Relaxed structures from a DFT study of Ni on Ge's site at the 90° Shockley partial in Ge (Fd-3m)

They can include metastable forms and reference structures, such as a clean host or a free molecule. Learned potentials proposed many of the starting structures, and made any amorphous part.

The defect in the dipole's cell (Ge575Ni, charge -1, net moment 1 μB), relaxed in r2SCAN:
576
Lattice="19.6782 -19.7375 0.0104 21.9969 19.7375 -0.0297 0 0 16.0607" pbc="T T T"
Ge 20.502 -16.855 0.015
Ge 22.784 -16.019 0.013
Ge 15.737 -13.561 0.01
Ge 22.694 -13.561 0.009
Ge 18.055 -12.734 0.011
Ge 24.973 -12.695 0.006
Ge 11.011 -10.301 0.012
Ge 18.024 -10.266 0.008
Ge 24.946 -10.253 0.002
Ge 20.346 -9.447 0.007
Ge 20.379 -6.984 0.008
Ge 15.733 -6.157 0.001
Ge 22.704 -6.16 0.005
Ge 29.57 -6.205 0.011
Ge 8.612 -6.148 0.007
Ge 29.597 -3.765 0.024
Ge 36.286 -3.764 -0.005
Ge 15.837 -3.686 0.002
Ge 22.814 -3.698 0.006
Ge 3.824 -2.88 0.021
Ge 18.21 -2.875 0.002
Ge 25.147 -2.874 0
Ge 18.53 -0.422 0.009
Ge 1.121 0.415 0.034
Ge 20.867 0.418 -0.009
Ge 35.523 2.842 0.006
Ge 7.674 2.918 -0.005
Ge 21.165 2.871 0.002
Ge 14.362 3.022 0.016
Ge 23.516 3.695 0.004
Ge 37.828 3.71 -0.013
Ge 16.664 3.771 0.003
Ge 30.673 6.042 0.02
Ge 16.723 6.208 0.006
Ge 23.619 6.158 -0.001
Ge 33.005 6.931 -0.011
Ge 19.029 7.012 -0.002
Ge 25.964 6.96 0.004
Ge 25.987 9.432 -0.003
Ge 12.157 9.464 -0.013
Ge 19.045 9.461 0.001
Ge 28.321 10.249 0.008
Ge 14.452 10.271 0.022
Ge 21.35 10.284 -0.007
Ge 21.309 12.742 -0.009
Ge 28.29 12.731 -0.006
Ge 16.702 13.533 -0.009
Ge 23.616 13.563 -0.011
Ge 23.516 16.024 -0.012
Ge 18.869 16.841 -0.01
Ge 31.874 -2.917 0.127
Ge 3.489 -0.415 0.083
Ge 7.949 0.448 0.071
Ge 30.689 3.523 0.093
Ge 14.418 12.708 0.057
Ge 13.928 0.644 0.274
Ge 32.226 -0.483 0.577
Ge 11.607 0.651 1.304
Ge 34.611 -0.569 1.763
Ge 11.045 3.004 1.841
Ge 12.198 -6.084 1.942
Ge 12.234 -3.578 1.874
Ge 24.361 0.397 1.938
Ge 8.717 7.07 1.937
Ge 17.041 -16.849 2.019
Ge 19.337 -16.015 2.023
Ge 19.234 -13.557 2.017
Ge 26.125 -13.526 1.998
Ge 14.511 -12.788 2.016
Ge 21.537 -12.732 2.014
Ge 14.508 -10.293 2.008
Ge 21.504 -10.274 2.011
Ge 28.376 -10.244 1.982
Ge 16.844 -9.458 2.018
Ge 30.688 -9.487 2.003
Ge 9.841 -9.444 2.022
Ge 23.807 -9.439 2.012
Ge 30.674 -7.067 2.011
Ge 16.879 -6.979 2.021
Ge 23.837 -6.987 2.011
Ge 9.844 -6.932 2.01
Ge 19.223 -6.166 2.017
Ge 26.148 -6.169 2.004
Ge 5.03 -3.692 2.033
Ge 19.332 -3.698 2.02
Ge 26.241 -3.717 2.007
Ge 35.156 -2.957 2.007
Ge 21.682 -2.872 2.009
Ge 28.552 -2.919 2.044
Ge 7.353 -2.829 2.042
Ge 14.679 -2.814 1.986
Ge 29.133 -0.505 2.015
Ge 21.983 -0.418 1.99
Ge 17.497 0.427 2.038
Ge 39.349 0.422 1.989
Ge 4.264 2.886 2.014
Ge 17.725 2.885 2.014
Ge 24.684 2.851 1.993
Ge 34.167 3.543 1.989
Ge 27.09 3.614 1.991
Ge 20.049 3.707 2.01
Ge 6.509 3.769 1.979
Ge 13.275 3.901 1.996
Ge 27.145 6.101 1.995
Ge 34.174 6.058 1.989
Ge 20.15 6.165 2.005
Ge 13.3 6.307 2.01
Ge 29.509 6.896 2.033
Ge 15.608 7.044 2.013
Ge 22.472 6.992 2.003
Ge 29.514 9.407 2.01
Ge 15.606 9.474 2.023
Ge 22.501 9.455 2.002
Ge 17.899 10.291 2.007
Ge 24.824 10.274 2
Ge 17.853 12.737 2.005
Ge 24.793 12.742 1.999
Ge 20.144 13.561 1.999
Ge 27.115 13.575 2.001
Ge 20.037 16.012 1.992
Ge 22.319 16.848 1.991
Ge 22.001 19.311 2.001
Ge 32.946 -6.23 2.088
Ge 15.182 -0.382 2.084
Ge 4.666 0.434 2.088
Ge 31.825 2.488 2.081
Ge 32.892 -3.793 2.155
Ge 7.081 -0.357 2.196
Ni 31.295 0.224 2.49
Ge 11.743 -0.356 3.608
Ge 35.727 0.364 3.829
Ge 11.129 -2.765 3.909
Ge 38.148 -0.43 3.936
Ge 27.756 0.322 3.898
Ge 9.889 3.856 3.862
Ge 9.874 6.28 3.921
Ge 20.511 -16.85 4.03
Ge 22.791 -16.01 4.031
Ge 15.729 -13.581 4.019
Ge 22.692 -13.558 4.023
Ge 18.048 -12.749 4.023
Ge 24.98 -12.726 4.017
Ge 11.008 -10.313 4.024
Ge 18.023 -10.281 4.02
Ge 24.942 -10.281 4.015
Ge 20.344 -9.459 4.019
Ge 27.235 -9.458 3.999
Ge 13.335 -9.432 4.006
Ge 20.379 -6.996 4.018
Ge 27.241 -7.029 4.012
Ge 13.352 -6.925 3.984
Ge 29.551 -6.289 4.022
Ge 22.698 -6.165 4.016
Ge 8.682 -6.061 4.028
Ge 15.714 -6.129 4.026
Ge 29.579 -3.882 4.031
Ge 22.807 -3.708 4.012
Ge 36.298 -3.741 4.026
Ge 15.79 -3.646 4.033
Ge 8.668 -3.537 4.022
Ge 3.794 -2.89 4.029
Ge 18.186 -2.86 4.029
Ge 25.129 -2.883 4.006
Ge 3.469 -0.424 4.036
Ge 25.407 -0.431 3.963
Ge 1.139 0.424 4.01
Ge 20.883 0.416 4.031
Ge 28.212 2.762 4.028
Ge 35.486 2.839 3.967
Ge 14.298 2.911 3.98
Ge 21.177 2.872 4.012
Ge 7.623 3.017 4.014
Ge 16.61 3.717 4.016
Ge 23.53 3.692 3.997
Ge 37.809 3.687 3.99
Ge 30.666 6.005 4.05
Ge 16.7 6.172 4.017
Ge 23.631 6.16 4.003
Ge 32.998 6.912 4.002
Ge 19.011 6.989 4.01
Ge 25.98 6.965 3.995
Ge 12.162 7.076 4.013
Ge 19.034 9.442 4.008
Ge 26.006 9.448 4
Ge 12.151 9.496 4.02
Ge 14.458 10.269 4.032
Ge 21.339 10.272 4.009
Ge 28.346 10.282 4.007
Ge 21.3 12.73 4.006
Ge 28.338 12.782 4.002
Ge 16.702 13.549 4.016
Ge 23.604 13.552 4.003
Ge 23.495 16.01 3.997
Ge 18.877 16.856 3.993
Ge 18.508 -0.406 4.085
Ge 14.038 0.448 4.063
Ge 30.671 3.458 4.065
Ge 14.429 12.698 4.058
Ge 31.773 -2.889 4.181
Ge 8.05 0.627 4.299
Ge 31.134 -0.49 4.699
Ge 10.361 0.641 5.342
Ge 28.897 -0.649 5.811
Ge 39.335 0.41 5.942
Ge 10.925 2.983 5.87
Ge 17.016 -16.862 6.031
Ge 19.319 -16.03 6.036
Ge 19.224 -13.569 6.034
Ge 26.124 -13.51 6.039
Ge 14.55 -12.744 6.025
Ge 21.528 -12.744 6.032
Ge 14.527 -10.265 6.012
Ge 21.492 -10.287 6.03
Ge 28.386 -10.256 6.001
Ge 9.838 -9.452 6.031
Ge 23.794 -9.459 6.022
Ge 30.686 -9.458 6.037
Ge 16.86 -9.446 6.025
Ge 16.892 -6.976 6.021
Ge 23.814 -7.013 6.025
Ge 30.681 -7.037 6.047
Ge 9.843 -6.944 6.032
Ge 19.234 -6.165 6.024
Ge 26.116 -6.206 6.019
Ge 12.191 -6.093 6.008
Ge 26.177 -3.773 6.022
Ge 5.012 -3.714 6.025
Ge 19.346 -3.702 6.023
Ge 12.22 -3.588 5.984
Ge 28.474 -3.026 6.013
Ge 21.694 -2.872 6.02
Ge 35.158 -2.907 6.031
Ge 7.314 -2.825 6.018
Ge 22.006 -0.42 6.025
Ge 34.864 -0.44 5.959
Ge 24.349 0.414 5.992
Ge 4.27 2.899 6.027
Ge 17.712 2.878 6.027
Ge 24.655 2.867 6.014
Ge 13.236 3.746 5.997
Ge 20.045 3.699 6.016
Ge 27.035 3.661 5.999
Ge 34.306 3.655 6.018
Ge 6.521 3.792 6.042
Ge 27.124 6.134 6.011
Ge 34.228 6.133 6.007
Ge 13.269 6.192 6.005
Ge 20.147 6.162 6.017
Ge 29.484 6.926 6.023
Ge 8.733 7.049 5.956
Ge 15.574 7.001 6.023
Ge 22.474 6.981 6.012
Ge 15.589 9.444 6.036
Ge 22.5 9.444 6.013
Ge 29.504 9.425 6.016
Ge 17.891 10.26 6.014
Ge 24.824 10.259 6.009
Ge 17.857 12.705 6.007
Ge 24.787 12.728 6.007
Ge 20.14 13.56 6.01
Ge 27.106 13.556 6.007
Ge 20.042 16.019 6.003
Ge 22.327 16.851 6.004
Ge 22.026 19.319 5.981
Ge 32.97 -6.236 6.077
Ge 32.931 -3.808 6.115
Ge 14.633 -2.813 6.067
Ge 6.802 -0.386 6.127
Ge 4.498 0.43 6.066
Ge 17.327 0.433 6.095
Ge 31.989 2.774 6.125
Ge 14.9 -0.345 6.202
Ge 32.577 0.358 6.459
Ge 10.228 -0.389 7.621
Ge 10.849 -2.803 7.916
Ge 27.913 0.34 7.871
Ge 36.024 0.379 7.93
Ge 9.891 3.842 7.911
Ge 20.505 -16.856 8.044
Ge 22.786 -16.019 8.043
Ge 15.735 -13.565 8.039
Ge 22.696 -13.56 8.039
Ge 18.053 -12.737 8.043
Ge 24.975 -12.693 8.037
Ge 11.008 -10.302 8.043
Ge 18.022 -10.269 8.039
Ge 24.948 -10.251 8.033
Ge 13.344 -9.456 8.022
Ge 20.343 -9.449 8.037
Ge 27.249 -9.432 8.009
Ge 13.377 -6.966 7.999
Ge 20.374 -6.986 8.038
Ge 27.269 -6.992 8.024
Ge 15.732 -6.158 8.031
Ge 22.698 -6.162 8.034
Ge 29.576 -6.191 8.049
Ge 8.611 -6.147 8.036
Ge 36.314 -3.788 8.008
Ge 8.525 -3.67 8.027
Ge 15.836 -3.687 8.032
Ge 22.804 -3.7 8.036
Ge 3.822 -2.882 8.048
Ge 18.209 -2.875 8.031
Ge 25.134 -2.877 8.026
Ge 18.534 -0.422 8.037
Ge 25.504 -0.43 7.968
Ge 38.33 -0.432 7.989
Ge 20.872 0.418 8.014
Ge 28.209 2.805 7.987
Ge 35.522 2.819 8.027
Ge 7.674 2.917 8.025
Ge 21.163 2.872 8.028
Ge 14.363 3.022 8.045
Ge 23.514 3.696 8.023
Ge 37.824 3.706 8.024
Ge 16.666 3.772 8.032
Ge 30.65 6.078 8.035
Ge 16.723 6.211 8.033
Ge 23.618 6.158 8.024
Ge 9.867 6.264 7.965
Ge 32.998 6.928 8.013
Ge 12.166 7.039 8.008
Ge 19.03 7.012 8.026
Ge 25.963 6.961 8.022
Ge 25.986 9.433 8.023
Ge 12.16 9.46 8.015
Ge 19.045 9.462 8.027
Ge 28.32 10.246 8.028
Ge 14.456 10.267 8.046
Ge 21.351 10.282 8.021
Ge 21.309 12.74 8.018
Ge 28.29 12.729 8.019
Ge 16.715 13.515 8.013
Ge 23.616 13.561 8.017
Ge 23.514 16.022 8.014
Ge 18.887 16.838 8.014
Ge 29.608 -3.746 8.055
Ge 3.49 -0.416 8.11
Ge 1.124 0.414 8.06
Ge 7.947 0.448 8.102
Ge 30.625 3.576 8.051
Ge 14.426 12.702 8.074
Ge 31.917 -2.974 8.175
Ge 13.931 0.644 8.304
Ge 32.487 -0.639 8.729
Ge 11.609 0.649 9.333
Ge 34.79 -0.627 9.773
Ge 12.235 -3.576 9.904
Ge 11.047 3.002 9.871
Ge 17.047 -16.852 10.049
Ge 19.236 -13.557 10.047
Ge 26.125 -13.528 10.029
Ge 14.504 -12.797 10.046
Ge 21.538 -12.731 10.044
Ge 14.502 -10.299 10.039
Ge 21.504 -10.273 10.041
Ge 28.377 -10.249 10.012
Ge 16.84 -9.463 10.048
Ge 30.69 -9.495 10.031
Ge 23.806 -9.438 10.042
Ge 30.681 -7.077 10.038
Ge 23.834 -6.986 10.041
Ge 9.843 -6.929 10.04
Ge 19.219 -6.168 10.047
Ge 26.143 -6.168 10.033
Ge 12.197 -6.082 9.972
Ge 26.233 -3.715 10.035
Ge 35.218 -3.018 10.04
Ge 21.676 -2.873 10.041
Ge 14.681 -2.813 10.017
Ge 28.792 -0.452 9.994
Ge 21.968 -0.417 10.026
Ge 24.336 0.406 9.978
Ge 39.368 0.421 10.016
Ge 4.264 2.885 10.044
Ge 17.727 2.887 10.044
Ge 24.663 2.859 10.026
Ge 34.172 3.526 10.025
Ge 27.06 3.64 10.021
Ge 20.052 3.707 10.041
Ge 6.509 3.767 10.01
Ge 13.276 3.899 10.026
Ge 34.159 6.049 10.019
Ge 27.132 6.122 10.027
Ge 20.151 6.167 10.036
Ge 13.302 6.305 10.039
Ge 15.61 7.044 10.042
Ge 22.475 6.99 10.034
Ge 8.717 7.067 9.967
Ge 29.508 9.422 10.039
Ge 22.5 9.454 10.033
Ge 17.903 10.286 10.037
Ge 24.825 10.271 10.031
Ge 17.86 12.73 10.035
Ge 24.792 12.74 10.029
Ge 20.149 13.558 10.029
Ge 27.114 13.571 10.03
Ge 20.044 16.008 10.021
Ge 22.324 16.846 10.022
Ge 22.014 19.309 10.031
Ge 19.341 -16.015 10.053
Ge 9.839 -9.439 10.052
Ge 16.875 -6.982 10.051
Ge 32.968 -6.279 10.125
Ge 5.028 -3.695 10.063
Ge 19.327 -3.699 10.051
Ge 28.545 -2.915 10.07
Ge 7.35 -2.83 10.073
Ge 15.187 -0.382 10.115
Ge 4.66 0.431 10.12
Ge 17.505 0.428 10.069
Ge 31.707 2.762 10.13
Ge 29.493 6.92 10.058
Ge 15.609 9.474 10.052
Ge 32.952 -3.858 10.177
Ge 7.078 -0.358 10.227
Ge 31.082 0.357 10.428
Ge 11.745 -0.356 11.638
Ge 11.13 -2.764 11.939
Ge 35.775 0.358 11.862
Ge 9.889 3.853 11.892
Ge 15.729 -13.582 12.048
Ge 24.978 -12.729 12.046
Ge 18.023 -10.282 12.05
Ge 24.939 -10.285 12.044
Ge 20.344 -9.458 12.048
Ge 27.231 -9.466 12.027
Ge 13.335 -9.428 12.037
Ge 20.377 -6.996 12.048
Ge 27.232 -7.039 12.038
Ge 13.352 -6.923 12.014
Ge 29.542 -6.308 12.041
Ge 22.696 -6.164 12.046
Ge 22.802 -3.706 12.043
Ge 25.124 -2.883 12.039
Ge 25.358 -0.426 12.022
Ge 38.178 -0.433 11.967
Ge 1.133 0.421 12.05
Ge 27.675 0.374 11.987
Ge 35.49 2.829 12.007
Ge 14.299 2.912 12.011
Ge 21.176 2.874 12.048
Ge 7.623 3.015 12.044
Ge 16.612 3.718 12.047
Ge 23.529 3.693 12.041
Ge 37.811 3.687 12.016
Ge 16.701 6.173 12.049
Ge 23.629 6.162 12.039
Ge 9.874 6.277 11.951
Ge 33 6.923 12.037
Ge 19.012 6.989 12.043
Ge 25.978 6.968 12.039
Ge 12.162 7.072 12.043
Ge 19.034 9.442 12.043
Ge 26.005 9.45 12.036
Ge 12.154 9.49 12.049
Ge 21.34 10.271 12.042
Ge 28.344 10.283 12.044
Ge 21.3 12.729 12.04
Ge 28.337 12.783 12.035
Ge 23.605 13.55 12.036
Ge 23.494 16.009 12.032
Ge 18.893 16.851 12.029
Ge 20.513 -16.852 12.061
Ge 22.791 -16.012 12.061
Ge 22.691 -13.56 12.053
Ge 18.049 -12.749 12.051
Ge 11.007 -10.305 12.054
Ge 8.681 -6.059 12.059
Ge 15.714 -6.128 12.056
Ge 29.564 -3.904 12.054
Ge 36.326 -3.769 12.074
Ge 15.791 -3.645 12.065
Ge 8.667 -3.536 12.052
Ge 3.793 -2.892 12.062
Ge 18.186 -2.859 12.061
Ge 3.465 -0.426 12.071
Ge 18.511 -0.405 12.122
Ge 14.04 0.449 12.093
Ge 20.888 0.418 12.075
Ge 28.172 2.809 12.068
Ge 30.645 6.081 12.1
Ge 14.464 10.254 12.071
Ge 14.443 12.677 12.104
Ge 16.715 13.528 12.055
Ge 31.793 -3.007 12.191
Ge 30.613 3.582 12.164
Ge 8.049 0.625 12.33
Ge 31.22 -0.656 12.705
Ge 10.361 0.64 13.372
Ge 28.931 -0.647 13.801
Ge 10.924 2.982 13.901
Ge 14.529 -10.261 14.042
Ge 28.385 -10.258 14.029
Ge 26.12 -6.203 14.046
Ge 12.191 -6.091 14.039
Ge 26.181 -3.767 14.05
Ge 12.22 -3.587 14.015
Ge 28.484 -3.027 14.037
Ge 7.314 -2.825 14.049
Ge 34.895 -0.444 13.977
Ge 39.317 0.408 13.995
Ge 13.235 3.745 14.028
Ge 34.314 3.668 14.049
Ge 34.233 6.142 14.041
Ge 13.269 6.192 14.037
Ge 8.732 7.047 13.985
Ge 22.474 6.982 14.048
Ge 22.5 9.445 14.047
Ge 24.824 10.26 14.045
Ge 24.787 12.729 14.04
Ge 20.14 13.561 14.046
Ge 27.106 13.556 14.041
Ge 20.042 16.02 14.046
Ge 22.327 16.852 14.043
Ge 22.014 19.318 14.025
Ge 17.017 -16.861 14.061
Ge 19.32 -16.03 14.064
Ge 19.223 -13.568 14.063
Ge 26.123 -13.512 14.068
Ge 14.554 -12.739 14.055
Ge 21.528 -12.743 14.062
Ge 21.492 -10.285 14.059
Ge 23.795 -9.458 14.051
Ge 30.685 -9.463 14.064
Ge 9.839 -9.448 14.065
Ge 16.862 -9.444 14.055
Ge 16.894 -6.974 14.052
Ge 23.816 -7.01 14.054
Ge 30.677 -7.042 14.071
Ge 9.843 -6.942 14.062
Ge 19.235 -6.163 14.055
Ge 32.969 -6.248 14.116
Ge 5.012 -3.714 14.058
Ge 19.347 -3.701 14.055
Ge 21.696 -2.87 14.056
Ge 35.153 -2.912 14.052
Ge 14.633 -2.813 14.098
Ge 22.014 -0.419 14.076
Ge 4.497 0.43 14.099
Ge 17.325 0.433 14.127
Ge 24.363 0.413 14.072
Ge 31.987 2.812 14.143
Ge 4.27 2.898 14.058
Ge 17.711 2.879 14.059
Ge 24.659 2.867 14.06
Ge 20.045 3.7 14.052
Ge 27.04 3.66 14.075
Ge 6.521 3.791 14.072
Ge 27.125 6.134 14.058
Ge 20.147 6.163 14.051
Ge 29.481 6.939 14.093
Ge 15.575 6.998 14.059
Ge 15.591 9.44 14.076
Ge 29.503 9.433 14.062
Ge 17.892 10.259 14.053
Ge 17.857 12.704 14.055
Ge 32.928 -3.821 14.17
Ge 6.801 -0.386 14.16
Ge 14.898 -0.344 14.233
Ge 32.615 0.401 14.365
Ge 10.229 -0.389 15.651
Ge 10.85 -2.803 15.946
Ge 9.891 3.843 15.941
Ge 27.246 -9.436 16.037
Ge 13.379 -6.965 16.029
Ge 25.592 -0.437 16.019
Ge 38.28 -0.432 16.039
Ge 28.07 0.289 15.979
Ge 35.956 0.387 16.002
Ge 28.267 2.771 16.03
Ge 9.866 6.266 15.995
Ge 12.165 7.042 16.039
Ge 13.347 -9.454 16.053
Ge 27.263 -6.997 16.053
Ge 8.527 -3.67 16.058
